Relaxed structures from a DFT study of the reaction Si-O + H2O → Si-OH + H-O of one molecule with one Si-O bond in amorphous Si4O5N2

They can include metastable forms, forms that only their symmetry keeps from distorting, and reference structures, such as a clean host or a free molecule. Many lattices were held, and may come from another functional. Learned potentials proposed many of the starting structures, and made any amorphous part.

A cell of the film with the gas or its products, at a minimum along the reaction's path (2 H, 20 N, 51 O and 40 Si atoms), relaxed in r2SCAN+rVV10:
113
Lattice="11.6314 -0.2561 0.1706 -0.2457 10.8403 -0.216 0.1691 -0.2202 11.2723" pbc="T T T"
O 3.577 6.341 0.096
Si 8.271 3.368 0.164
O 6.273 9.429 0.242
N 8.391 8.283 0.492
N 11.232 9.167 0.526
O 8.202 0.28 0.719
H 9.209 0.508 0.704
O 5.295 0.981 0.84
O 7.811 4.781 0.816
O 1.995 8.154 0.812
O 10.597 0.844 0.872
O 5.285 4.766 1.085
N 2.698 1.877 1.278
O 9.038 2.666 1.431
Si 3.013 7.066 1.441
Si 9.816 8.516 1.355
Si 7.535 9.62 1.39
Si 0.618 8.662 1.504
O 0.201 3.017 1.809
Si 4.15 1.29 1.948
Si 6.662 4.993 1.917
Si 10.402 1.991 2.033
N 10.855 7.41 2.191
O 4.244 7.575 2.394
N 9.042 9.656 2.398
Si 1.636 2.559 2.471
O 2.093 6.223 2.457
O 6.628 6.464 2.57
O 6.478 9.88 2.599
O 4.608 2.515 2.884
N 1.11 9.488 2.88
O 3.79 0.04 2.951
O 6.808 3.928 3.114
O 2.083 3.852 3.347
Si 5.328 6.938 3.422
Si 2.131 10.699 3.524
N 1.459 1.321 3.631
N 10.235 1.341 3.59
O 11.474 5.144 3.635
Si 1.47 5.306 3.624
Si 10.687 6.579 3.672
O 6.795 1.448 3.755
Si 5.91 2.771 3.777
Si 9.632 -0.285 3.996
Si 6.801 -0.107 4.155
O 4.682 5.648 4.223
O 9.147 6.308 4.154
Si 0.357 9.36 4.44
O 5.936 7.924 4.537
Si 11.599 1.069 4.652
N -0.103 7.76 4.723
N 10.776 10.286 4.775
N 8.007 10.521 4.818
O 5.279 10.366 4.859
O 1.738 5.833 5.163
N 1.823 10.065 5.165
N 5.429 3.203 5.362
Si 5.393 4.946 5.524
O 6.88 5.578 5.516
Si 8.466 5.78 5.538
Si 5.316 8.932 5.616
O 0.168 2.291 5.76
O 9.09 4.325 5.864
Si 0.792 6.926 5.928
O 3.839 8.458 5.941
O 9.126 1.83 6.424
Si 8.22 0.512 6.532
Si 2.535 9.239 6.492
O 6.759 1.172 6.714
Si 5.424 2.071 6.68
O 8.808 6.796 6.757
O 4.654 5.349 6.905
O 1.545 8.011 6.854
O 4.254 0.975 7.034
O 6.148 9.023 6.979
Si 9.06 3.299 7.096
O 11.329 6.055 7.109
Si 11.536 1.964 7.529
N 8.315 10.426 7.742
O 11.136 0.392 7.822
Si 10.068 6.866 7.774
O 2.941 9.92 7.94
N 10.485 3.257 7.991
O 10.33 8.467 7.997
N 5.326 3.004 8.061
O 7.862 3.7 8.143
O 1.272 2.588 8.156
Si 9.941 10.057 8.236
Si 4.476 4.484 8.272
Si 6.845 9.656 8.293
Si 4.257 0.254 8.532
O 2.91 4.587 8.613
Si 6.574 3.456 9.133
O 9.826 5.854 9.054
N 5.899 -0.101 9.207
Si 1.646 3.782 9.201
O 7.329 8.399 9.21
Si 10.491 4.362 9.306
O 0.419 4.781 9.542
N 5.513 4.782 9.598
O 10.183 10.26 9.824
N 3.963 1.193 9.966
O 9.609 3.585 10.424
Si 5.665 1.076 10.52
N 7.006 2.394 10.479
O 1.353 0.466 10.559
O 2.03 3.058 10.575
Si 7.191 7.977 10.777
Si 2.547 1.556 10.875
H 8.044 0.015 11.08
Si 5.225 5.532 11.07
O 6.349 6.665 11.051
Si 11.572 -0.437 11.187

A cell of the film with the gas or its products, at a minimum along the reaction's path (2 H, 20 N, 51 O and 40 Si atoms), relaxed in r2SCAN+rVV10:
113
Lattice="11.6314 -0.2561 0.1706 -0.2457 10.8403 -0.216 0.1691 -0.2202 11.2723" pbc="T T T"
O 3.742 6.468 0.12
Si 8.301 3.324 0.17
O 5.643 9.009 0.197
H 5.453 9.952 0.291
N 11.235 9.087 0.436
O 7.884 0.214 0.598
N 8.29 8.465 0.576
O 5.264 0.868 0.783
O 2.041 8.187 0.821
O 7.897 4.719 0.899
O 10.804 0.772 0.983
O 5.347 4.754 1.062
N 2.695 1.865 1.259
Si 9.838 8.521 1.334
O 9.068 2.541 1.376
Si 3.09 7.13 1.458
Si 0.626 8.656 1.468
Si 7.81 9.855 1.499
O 0.203 3.061 1.843
Si 4.147 1.273 1.911
Si 6.704 4.984 1.929
Si 10.443 1.938 2.023
N 10.85 7.396 2.164
O 2.149 6.24 2.421
N 9.224 9.719 2.447
Si 1.648 2.584 2.455
O 4.266 7.639 2.478
O 6.565 9.942 2.52
O 6.647 6.467 2.558
O 4.66 2.497 2.813
N 1.067 9.537 2.836
O 3.808 0.021 2.916
O 6.815 3.946 3.153
O 2.129 3.879 3.317
Si 5.376 6.956 3.443
Si 2.144 10.707 3.489
N 1.513 1.356 3.642
N 10.284 1.387 3.633
O 11.513 5.171 3.613
Si 1.511 5.333 3.591
Si 10.7 6.588 3.663
O 6.815 1.459 3.764
Si 5.914 2.771 3.769
Si 9.72 -0.223 4.062
Si 6.844 -0.099 4.139
O 4.716 5.667 4.228
O 9.164 6.319 4.162
Si 0.382 9.384 4.429
O 6.027 7.92 4.559
Si 11.663 1.122 4.678
N -0.088 7.785 4.7
O 5.33 10.336 4.828
N 10.843 10.339 4.846
N 8.047 10.535 4.812
O 1.763 5.865 5.134
N 1.885 10.043 5.115
N 5.41 3.204 5.344
Si 5.407 4.947 5.526
O 6.902 5.563 5.554
Si 8.487 5.798 5.554
Si 5.384 8.926 5.634
O 0.221 2.336 5.788
O 9.135 4.354 5.875
Si 0.813 6.951 5.905
O 3.903 8.456 5.949
O 9.15 1.853 6.42
Si 8.241 0.536 6.529
Si 2.587 9.244 6.466
O 6.774 1.187 6.686
Si 5.436 2.087 6.67
O 8.83 6.828 6.764
O 1.58 8.031 6.825
O 4.639 5.35 6.891
O 4.271 0.989 7.013
O 6.201 9.037 7.007
Si 9.091 3.32 7.099
O 11.352 6.097 7.101
Si 11.565 1.989 7.55
N 8.338 10.463 7.74
Si 10.093 6.899 7.783
O 11.162 0.421 7.85
O 2.971 9.937 7.915
N 5.345 3.025 8.048
N 10.509 3.278 8.002
O 10.342 8.502 8.034
O 7.883 3.718 8.136
O 1.299 2.61 8.173
Si 4.475 4.496 8.268
Si 6.874 9.715 8.322
Si 9.951 10.097 8.262
Si 4.27 0.283 8.521
O 2.92 4.605 8.649
Si 6.589 3.494 9.12
O 9.854 5.879 9.057
N 5.912 -0.056 9.192
Si 1.654 3.798 9.228
Si 10.503 4.38 9.32
O 7.353 8.537 9.332
O 0.43 4.802 9.562
N 5.52 4.814 9.573
N 3.982 1.234 9.946
O 10.152 10.33 9.859
O 9.612 3.596 10.421
O 1.398 0.41 10.501
Si 5.713 1.125 10.49
N 7 2.44 10.477
O 2.006 3.046 10.594
Si 2.547 1.541 10.85
Si 7.1 8.014 10.852
O 6.629 6.508 11.01
Si 5.333 5.552 11.064
Si 11.602 -0.449 11.187
H 8.817 0.014 11.263

A cell of the film after the reaction (2 H, 20 N, 51 O and 40 Si atoms), relaxed in r2SCAN+rVV10:
113
Lattice="11.6314 -0.2561 0.1706 -0.2457 10.8403 -0.216 0.1691 -0.2202 11.2723" pbc="T T T"
O 3.697 6.442 0.109
O 5.746 9.204 0.139
Si 8.292 3.325 0.162
N 11.23 9.114 0.446
O 7.926 0.281 0.551
N 8.289 8.484 0.555
O 5.298 0.994 0.846
O 2.018 8.169 0.826
O 7.868 4.725 0.875
O 10.808 0.811 0.97
H 5.279 8.957 0.952
O 5.316 4.752 1.081
N 2.689 1.893 1.268
Si 9.823 8.554 1.338
O 9.066 2.577 1.388
Si 7.78 9.907 1.435
Si 3.062 7.106 1.453
Si 0.612 8.674 1.477
O 0.2 3.09 1.849
Si 4.144 1.315 1.931
Si 6.692 4.978 1.925
Si 10.44 1.966 2.022
N 10.831 7.428 2.178
O 4.311 7.65 2.391
N 9.192 9.765 2.413
Si 1.639 2.6 2.461
O 2.173 6.256 2.479
O 6.553 9.961 2.493
O 6.653 6.461 2.563
N 1.075 9.541 2.843
O 3.8 0.033 2.908
O 4.596 2.523 2.893
O 6.801 3.946 3.15
O 2.112 3.888 3.34
Si 5.379 6.957 3.431
N 1.5 1.365 3.64
N 10.275 1.408 3.629
O 11.507 5.196 3.616
Si 1.498 5.339 3.624
Si 2.386 -0.117 3.707
Si 10.693 6.612 3.674
O 6.795 1.471 3.75
Si 5.897 2.784 3.785
Si 9.704 -0.202 4.041
Si 6.834 -0.086 4.12
O 4.701 5.69 4.23
O 9.159 6.339 4.175
Si 0.377 9.4 4.432
O 6.008 7.946 4.532
Si 11.651 1.132 4.672
N -0.09 7.801 4.712
N 10.826 10.348 4.826
O 5.319 10.352 4.811
N 8.035 10.549 4.798
N 1.875 10.065 5.123
O 1.748 5.868 5.164
N 5.422 3.227 5.364
Si 5.403 4.968 5.531
O 6.893 5.598 5.542
Si 8.481 5.81 5.562
Si 5.372 8.944 5.621
O 0.211 2.344 5.783
O 9.115 4.358 5.874
Si 0.805 6.968 5.923
O 3.891 8.471 5.934
O 9.144 1.855 6.426
Si 8.233 0.537 6.525
Si 2.583 9.263 6.471
O 6.769 1.194 6.685
Si 5.434 2.096 6.681
O 8.822 6.831 6.779
O 1.576 8.05 6.836
O 4.645 5.37 6.901
O 4.272 0.996 7.025
O 6.194 9.048 6.99
Si 9.081 3.325 7.101
O 11.345 6.111 7.116
Si 11.559 1.998 7.546
N 8.334 10.455 7.735
O 11.157 0.428 7.843
Si 10.085 6.907 7.798
O 2.981 9.941 7.922
N 10.502 3.288 7.999
O 10.336 8.509 8.047
N 5.337 3.032 8.058
O 7.874 3.725 8.135
O 1.296 2.62 8.164
Si 4.479 4.506 8.271
Si 6.865 9.712 8.318
Si 9.949 10.107 8.263
Si 4.282 0.288 8.536
O 2.921 4.617 8.645
Si 6.587 3.485 9.129
O 9.85 5.885 9.072
N 5.922 -0.053 9.191
Si 1.657 3.804 9.22
Si 10.502 4.384 9.323
O 7.314 8.508 9.318
O 0.431 4.804 9.561
N 5.526 4.821 9.579
O 10.16 10.349 9.857
N 4 1.218 9.973
O 9.615 3.6 10.425
O 1.408 0.421 10.507
Si 5.733 1.089 10.533
N 7.012 2.436 10.473
O 2.024 3.052 10.582
Si 7.104 8.004 10.845
Si 2.562 1.549 10.858
Si 5.301 5.532 11.073
O 6.563 6.533 11.072
Si 11.608 -0.425 11.188
H 8.884 0.08 11.249

A cell of the film after the reaction (2 H, 20 N, 51 O and 40 Si atoms), relaxed in r2SCAN+rVV10:
113
Lattice="11.6007 0.2662 -0.1371 0.2662 11.3805 0.1104 -0.1371 0.1104 11.2703" pbc="T T T"
O 8.254 2.928 0.327
Si 4.711 7.806 0.413
N 5.721 3.973 0.511
Si 4.081 3.347 0.628
O 10.575 6.454 0.573
O 5.842 6.66 0.576
O 3.013 4.562 0.692
Si 2.226 5.966 0.895
O 3.301 7.168 0.859
O 10.015 9.181 1.048
Si 4.354 10.639 1.031
O 4.828 9.122 1.343
O 5.174 0.325 1.41
Si 7.117 3.409 1.385
N 0.12 0.591 1.581
O 2.944 11.025 1.727
N 8.941 11.568 1.796
O 4.03 2.576 2.048
Si 11.081 6.042 2.037
Si 10.197 0.88 2.207
O 10.744 4.455 2.232
O 8.031 4.415 2.346
N 1.218 5.963 2.341
Si 9.351 9.995 2.287
Si 5.124 1.482 2.534
N 6.667 2.182 2.479
Si 1.748 11.438 2.696
Si 7.946 1.188 3.036
N 9.461 2.159 3.013
Si 9.433 3.864 3.004
O 10.125 6.875 3.048
H 5.943 9.069 2.98
O 10.653 10.712 3.224
O 6.128 9.956 3.312
N 8.627 9.092 3.527
O 1.82 1.252 3.606
O 1.458 10.095 3.614
O 2.127 3.846 3.786
Si 1.751 5.41 3.911
O 4.62 0.934 3.952
H 6.901 6.839 4.111
O 6.143 7.423 4.24
Si 9.653 7.908 4.199
Si 7.373 10.159 4.334
N 7.647 0.311 4.369
Si 11.721 10.105 4.358
O 9.632 4.421 4.523
O 3.035 6.202 4.526
Si 1.87 2.494 4.647
N 11.192 8.548 4.825
N 0.446 5.571 5.079
Si 11.057 4.451 5.301
N 0.369 2.708 5.425
O 8.835 7.161 5.39
Si 4.184 0.887 5.482
O 11.622 11.192 5.532
Si 5.914 8.137 5.699
N 3.134 2.236 5.821
O 4.313 8.164 5.841
N 6.725 9.633 5.874
Si 3.311 6.916 5.975
Si 0.354 7.063 5.984
O 3.465 11.016 5.987
O 1.859 7.525 6.394
O 5.472 0.737 6.461
O 6.587 7.174 6.835
Si 8.2 7.16 6.917
N 10.769 4.283 6.991
Si 0.081 2.579 7.139
O 3.951 5.887 7.06
Si 6.693 10.88 7.077
Si 11.635 11.235 7.145
N 11.036 7.144 7.284
O 11.065 1.4 7.47
Si 2.945 2.477 7.519
Si 3.047 10.896 7.555
O 8.177 11.384 7.605
O 8.765 8.454 7.72
O 10.729 10.047 7.735
N 8.677 5.796 7.786
O 1.502 10.542 7.75
O 1.443 2.948 7.926
O 6.282 4.567 7.869
Si 10.374 5.626 7.9
O 3.957 3.543 8.134
Si 4.72 4.948 8.139
Si 10.343 8.526 8.123
O 3.866 9.683 8.2
N 3.114 0.978 8.325
Si 7.673 4.783 8.691
N 6.29 10.487 8.791
O 8.535 3.446 9.041
Si 7.841 11.12 9.203
O 10.813 5.537 9.452
Si 4.827 9.929 9.479
O 4.671 5.568 9.656
N 10.666 8.282 9.805
O 7.698 1.136 9.89
Si 2.911 1.024 10.041
O 8.782 10.108 10.039
O 7.266 5.483 10.119
O 4.845 8.466 10.185
Si 8.675 2.365 10.253
Si 11.18 6.769 10.435
O 1.308 0.998 10.452
O 10.24 1.921 10.509
O 11.289 10.804 10.649
N 4.017 10.97 10.624
O 3.518 2.385 10.732
Si 10.158 9.64 10.738
Si 5.815 5.504 10.834
O 1.159 6.377 10.879
Si 11.471 0.931 10.965

A cell of the film with the gas or its products, at a minimum along the reaction's path (2 H, 20 N, 51 O and 40 Si atoms), relaxed in r2SCAN+rVV10:
113
Lattice="11.6314 -0.2561 0.1706 -0.2457 10.8403 -0.216 0.1691 -0.2202 11.2723" pbc="T T T"
H 4.391 9.468 -0.047
Si 8.322 3.329 0.128
O 3.581 6.28 0.126
O 6.771 9.854 0.206
N 11.262 9.066 0.439
N 8.37 8.09 0.623
O 5.307 1.052 0.829
O 2.02 8.1 0.831
O 7.976 4.739 0.893
O 10.874 0.75 0.969
O 5.453 4.902 1.009
N 2.672 1.917 1.241
O 8.999 2.407 1.286
Si 9.87 8.477 1.31
Si 3.037 7.004 1.476
Si 0.637 8.648 1.495
Si 7.618 9.435 1.568
O 0.14 3.09 1.826
Si 4.138 1.375 1.913
Si 6.78 5.001 1.929
Si 10.413 1.909 1.964
N 10.88 7.418 2.214
N 9.111 9.711 2.337
Si 1.59 2.597 2.426
O 4.292 7.539 2.391
O 2.1 6.234 2.515
O 6.708 6.461 2.624
O 6.479 9.674 2.679
O 4.573 2.617 2.844
N 1.125 9.523 2.84
O 3.81 0.106 2.919
O 6.835 3.892 3.098
O 2.06 3.859 3.347
Si 5.372 6.912 3.441
N 1.449 1.346 3.585
O 6.659 1.363 3.643
N 10.223 1.373 3.572
Si 2.39 -0.096 3.701
O 11.469 5.165 3.682
Si 1.462 5.306 3.669
Si 10.702 6.606 3.702
Si 5.887 2.764 3.75
Si 9.65 -0.231 3.978
Si 6.764 -0.154 4.154
O 4.713 5.61 4.2
O 9.155 6.375 4.179
Si 0.384 9.396 4.414
Si 11.603 1.107 4.617
O 5.929 7.874 4.604
N -0.07 7.799 4.718
N 10.789 10.313 4.749
N 8.008 10.561 4.771
O 5.271 10.323 4.885
N 1.858 10.093 5.125
O 1.746 5.852 5.198
N 5.451 3.2 5.351
Si 5.416 4.938 5.521
O 6.907 5.559 5.53
Si 8.486 5.814 5.559
O 0.181 2.325 5.722
Si 5.325 8.905 5.674
O 9.158 4.378 5.857
Si 0.807 6.972 5.94
O 3.843 8.455 5.999
O 9.153 1.881 6.374
Si 8.251 0.562 6.493
Si 2.546 9.291 6.489
O 6.786 1.205 6.676
Si 5.461 2.121 6.71
O 8.805 6.828 6.786
O 4.651 5.379 6.879
O 1.536 8.079 6.858
O 6.185 9.046 7.013
O 4.293 1.043 7.066
Si 9.122 3.338 7.077
O 11.334 6.101 7.105
Si 11.602 2.01 7.499
N 8.37 10.485 7.693
O 11.202 0.443 7.823
Si 10.082 6.911 7.786
O 2.943 9.999 7.915
O 1.365 2.686 8.047
N 10.538 3.283 7.979
O 10.35 8.513 7.988
N 5.402 3.1 8.072
O 7.938 3.755 8.132
Si 9.983 10.115 8.23
Si 4.556 4.576 8.293
Si 6.902 9.753 8.288
Si 4.29 0.29 8.556
O 3.013 4.626 8.732
Si 6.653 3.555 9.132
O 9.863 5.888 9.065
N 5.964 -0.005 9.182
Si 1.695 3.812 9.18
O 7.438 8.501 9.205
Si 10.54 4.391 9.298
O 0.477 4.834 9.497
N 5.662 4.961 9.566
O 10.211 10.29 9.821
N 4.014 1.286 9.949
O 9.676 3.603 10.423
O 3.986 9.175 10.448
O 1.449 0.351 10.492
Si 5.725 1.15 10.504
N 7.039 2.48 10.468
O 1.924 2.99 10.53
Si 2.554 1.53 10.831
Si 7.291 8.16 10.766
H 3.184 8.722 10.755
Si 11.384 10.365 10.944
Si 5.3 5.701 11.045
O 6.143 7.082 11.079

A cell of the film with the gas or its products, at a minimum along the reaction's path (2 H, 20 N, 51 O and 40 Si atoms), relaxed in r2SCAN+rVV10:
113
Lattice="11.6314 -0.2561 0.1706 -0.2457 10.8403 -0.216 0.1691 -0.2202 11.2723" pbc="T T T"
Si 8.254 3.305 0.105
O 3.638 6.395 0.059
O 5.654 9.199 0.105
N 11.168 9.067 0.4
N 8.223 8.48 0.523
O 5.237 1.022 0.777
O 7.802 4.701 0.812
O 1.968 8.125 0.779
O 7.8 0.314 0.859
O 10.72 0.743 0.942
H 5.205 8.95 0.927
O 5.26 4.711 1.024
H 6.969 0.755 1.111
N 2.609 1.864 1.213
O 9.022 2.587 1.345
Si 9.774 8.499 1.291
Si 3.003 7.053 1.406
Si 0.555 8.621 1.419
Si 7.73 9.804 1.523
O 0.121 3.032 1.811
Si 4.06 1.299 1.877
Si 6.632 4.917 1.879
Si 10.36 1.905 1.977
N 10.786 7.352 2.102
Si 1.561 2.556 2.42
O 2.107 6.2 2.423
O 4.25 7.587 2.354
N 9.155 9.637 2.449
O 6.592 6.387 2.545
O 6.483 9.732 2.572
O 3.738 -0.001 2.838
O 4.503 2.504 2.842
N 1.007 9.497 2.786
O 6.749 3.839 3.069
O 2.038 3.838 3.303
Si 5.308 6.889 3.398
Si 2.08 10.674 3.432
N 1.437 1.315 3.593
O 6.638 1.336 3.649
N 10.202 1.341 3.586
O 11.442 5.142 3.574
Si 1.433 5.293 3.579
Si 10.631 6.559 3.607
Si 5.82 2.707 3.729
Si 9.645 -0.265 4.033
Si 6.739 -0.196 4.125
O 9.094 6.294 4.102
O 4.626 5.605 4.17
Si 0.316 9.355 4.379
O 5.912 7.848 4.54
Si 11.586 1.086 4.627
N 11.472 7.5 4.814
O 5.226 10.263 4.825
N 10.776 10.306 4.809
N 7.962 10.512 4.776
O 1.685 5.835 5.115
N 1.827 10.005 5.061
N 5.366 3.16 5.311
Si 5.34 4.902 5.472
O 6.833 5.516 5.462
Si 8.416 5.761 5.487
Si 5.285 8.85 5.627
O 0.144 2.317 5.725
O 9.068 4.318 5.803
Si 0.723 6.926 5.864
O 3.804 8.382 5.946
O 9.062 1.826 6.373
Si 2.499 9.21 6.429
Si 8.161 0.506 6.493
O 6.686 1.14 6.639
Si 5.361 2.054 6.642
O 8.732 6.784 6.707
O 4.589 5.315 6.842
O 1.468 8.016 6.791
O 4.178 0.979 6.98
Si 9.025 3.298 7.039
O 11.253 6.062 7.038
O 6.118 8.98 6.984
Si 11.496 1.968 7.49
Si 10.001 6.874 7.719
N 8.257 10.43 7.698
O 11.078 0.406 7.782
N 10.443 3.261 7.938
O 10.252 8.475 7.942
O 2.886 9.91 7.873
N 5.284 2.995 8.02
O 1.236 2.594 8.104
O 7.819 3.71 8.07
Si 4.428 4.474 8.228
Si 9.881 10.072 8.207
Si 6.792 9.692 8.285
Si 4.182 0.256 8.48
O 2.874 4.578 8.61
O 9.777 5.862 9.003
N 5.828 -0.068 9.134
Si 6.544 3.468 9.072
Si 1.591 3.778 9.163
Si 10.442 4.368 9.252
O 7.24 8.504 9.297
O 0.373 4.794 9.483
N 5.489 4.808 9.523
O 10.125 10.268 9.783
N 3.897 1.199 9.913
Si 5.621 1.108 10.432
N 6.951 2.409 10.413
O 9.56 3.585 10.36
O 1.319 0.388 10.469
O 1.924 3.025 10.534
Si 2.458 1.521 10.809
Si 7.026 8.009 10.822
Si 11.267 10.369 10.924
Si 5.253 5.507 11.025
O 6.494 6.532 11.05

A cell of the film with the gas or its products, at a minimum along the reaction's path (2 H, 20 N, 51 O and 40 Si atoms), relaxed in r2SCAN+rVV10:
113
Lattice="11.6314 -0.2561 0.1706 -0.2457 10.8403 -0.216 0.1691 -0.2202 11.2723" pbc="T T T"
O 3.568 6.324 0.079
Si 8.27 3.283 0.167
O 6.778 9.904 0.211
N 11.201 9.065 0.438
N 8.311 8.089 0.66
O 2.01 8.192 0.821
O 5.242 1.033 0.86
O 7.923 4.7 0.92
O 10.86 0.759 1.002
O 5.401 4.906 1.014
N 2.608 1.92 1.262
O 8.949 2.375 1.327
Si 9.821 8.491 1.321
Si 2.992 7.049 1.413
Si 0.602 8.667 1.484
Si 7.58 9.458 1.587
Si 4.07 1.371 1.933
O 0.088 3.116 1.859
Si 6.721 4.976 1.949
Si 10.378 1.913 1.992
N 10.825 7.431 2.216
N 9.073 9.741 2.347
Si 1.542 2.622 2.446
O 1.998 6.223 2.37
O 4.214 7.498 2.419
O 6.639 6.427 2.659
O 6.433 9.649 2.698
N 1.052 9.559 2.838
O 4.51 2.615 2.863
O 3.757 0.111 2.952
O 6.773 3.869 3.121
O 1.995 3.9 3.366
Si 5.293 6.875 3.462
N 1.406 1.38 3.62
N 10.179 1.404 3.608
Si 1.386 5.365 3.578
Si 2.33 -0.078 3.713
O 6.59 1.335 3.661
O 11.388 5.196 3.677
Si 10.607 6.633 3.704
Si 5.824 2.739 3.769
Si 9.603 -0.205 3.992
Si 6.708 -0.18 4.174
O 4.642 5.578 4.246
O 9.072 6.369 4.217
Si 0.313 9.428 4.406
O 5.853 7.836 4.628
Si 11.56 1.129 4.653
N 10.734 10.344 4.771
N 7.959 10.551 4.783
N 11.45 7.596 4.877
O 5.218 10.293 4.909
O 1.697 5.992 5.077
N 1.796 10.1 5.132
N 5.397 3.165 5.376
Si 5.34 4.895 5.56
O 6.828 5.518 5.605
Si 8.409 5.791 5.596
Si 5.25 8.872 5.691
O 0.167 2.3 5.796
O 9.114 4.361 5.883
Si 0.713 7.033 5.903
O 3.761 8.437 6.014
O 9.117 1.848 6.403
Si 8.208 0.531 6.513
Si 2.473 9.295 6.497
O 6.736 1.156 6.696
Si 5.436 2.099 6.737
H 2.257 4.714 6.668
H 0.697 4.607 6.842
O 8.689 6.801 6.835
O 4.508 5.259 6.92
O 1.434 8.104 6.865
O 11.207 6.118 7.011
O 6.106 8.998 7.036
O 4.228 1.063 7.084
Si 9.125 3.307 7.095
O 1.533 4.773 7.311
Si 11.575 1.898 7.575
N 8.292 10.45 7.716
O 11.116 0.344 7.814
Si 9.989 6.873 7.804
O 2.894 9.988 7.93
N 10.555 3.251 7.99
N 5.438 3.054 8.116
O 10.254 8.463 8.057
O 1.312 2.445 8.212
O 7.963 3.706 8.172
Si 6.825 9.717 8.302
Si 9.892 10.062 8.277
Si 4.587 4.509 8.383
Si 4.214 0.305 8.562
O 3.144 4.445 9.032
Si 1.658 3.788 9.14
O 9.833 5.827 9.066
N 5.861 -0.076 9.222
Si 6.685 3.518 9.171
O 7.381 8.484 9.228
Si 10.509 4.337 9.348
O 0.424 4.778 9.583
N 5.743 4.965 9.581
O 10.136 10.304 9.856
N 3.945 1.248 9.986
O 9.609 3.545 10.439
O 1.406 0.321 10.512
Si 5.661 1.109 10.538
N 7.003 2.424 10.503
O 1.812 2.978 10.556
Si 2.465 1.547 10.847
Si 7.245 8.186 10.799
Si 5.287 5.712 11.045
Si 11.335 10.367 10.961
O 6.078 7.126 11.097

A cell of the film after the reaction (2 H, 20 N, 51 O and 40 Si atoms), relaxed in r2SCAN+rVV10:
113
Lattice="11.6314 -0.2561 0.1706 -0.2457 10.8403 -0.216 0.1691 -0.2202 11.2723" pbc="T T T"
Si 8.113 3.258 0.101
O 3.634 6.283 0.055
O 6.854 9.906 0.139
N 11.276 9.037 0.339
N 8.373 8.064 0.56
O 5.172 0.953 0.774
O 2.09 8.171 0.792
O 10.969 0.707 0.985
O 9.021 2.286 1.031
O 8.031 4.61 1.027
O 5.51 4.933 0.975
N 2.592 1.963 1.164
Si 9.886 8.455 1.227
Si 3.091 7.044 1.393
Si 0.667 8.66 1.414
Si 7.638 9.424 1.508
O 0.089 3.133 1.766
Si 4.049 1.372 1.853
Si 10.389 1.9 1.868
Si 6.792 4.975 1.96
N 10.911 7.404 2.122
N 9.133 9.694 2.265
Si 1.535 2.629 2.377
O 2.13 6.247 2.409
O 4.328 7.513 2.365
O 6.743 6.441 2.633
O 6.487 9.618 2.615
O 4.516 2.602 2.789
N 1.056 9.561 2.78
O 3.721 0.126 2.874
O 6.767 3.85 3.108
O 2.057 3.881 3.278
Si 5.391 6.885 3.425
N 1.38 1.392 3.546
N 10.159 1.397 3.489
O 6.594 1.315 3.561
O 11.511 5.184 3.609
Si 1.501 5.346 3.583
Si 10.72 6.606 3.608
Si 2.313 -0.059 3.654
Si 5.818 2.711 3.724
Si 9.618 -0.226 3.898
Si 6.731 -0.196 4.081
O 9.187 6.34 4.087
O 4.75 5.583 4.2
Si 0.326 9.425 4.354
Si 11.526 1.151 4.57
O 5.932 7.836 4.605
N 10.739 10.348 4.698
N 7.979 10.533 4.692
N 11.522 7.561 4.832
O 5.235 10.286 4.806
O 1.773 5.911 5.114
N 1.8 10.123 5.07
N 5.444 3.158 5.334
O 7.027 5.445 5.417
Si 5.51 4.894 5.484
Si 8.592 5.734 5.479
Si 5.293 8.889 5.626
O 0.087 2.345 5.703
O 9.393 4.353 5.775
Si 0.814 7.013 5.85
O 3.797 8.468 5.934
O 9.172 1.823 6.267
Si 8.244 0.522 6.42
Si 2.512 9.325 6.417
O 6.77 1.124 6.621
Si 5.502 2.117 6.716
O 8.878 6.755 6.713
O 1.504 8.116 6.796
O 4.843 5.359 6.881
O 4.27 1.08 7.005
Si 9.177 3.284 6.966
O 6.143 9.037 6.968
O 11.419 6.103 7.102
Si 11.567 1.948 7.489
N 8.338 10.467 7.644
O 7.827 3.699 7.73
O 11.2 0.375 7.79
Si 10.101 6.874 7.764
O 1.405 2.615 7.899
O 2.9 10.018 7.852
O 10.325 8.48 7.985
N 5.513 3.017 8.127
N 10.453 3.151 8.099
H 0.621 5.574 8.19
Si 6.849 9.751 8.239
Si 9.939 10.083 8.209
Si 4.756 4.519 8.279
Si 4.231 0.326 8.475
O 3.179 4.527 8.625
Si 1.816 3.775 8.95
O 0.663 4.973 8.978
O 9.914 5.865 9.042
Si 6.899 3.529 9.121
O 7.416 8.503 9.143
N 5.85 -0.079 9.16
Si 10.288 4.288 9.443
N 5.834 4.957 9.543
O 10.146 10.3 9.802
N 3.917 1.272 9.891
O 8.675 3.811 9.948
O 1.382 0.395 10.373
O 1.811 3.054 10.39
Si 5.623 1.105 10.47
N 6.883 2.355 10.487
Si 7.296 8.192 10.712
Si 2.463 1.577 10.753
Si 11.364 10.35 10.883
O 10.778 3.925 10.956
Si 5.372 5.712 10.991
O 6.11 7.157 11.031
H 11.694 3.911 11.259
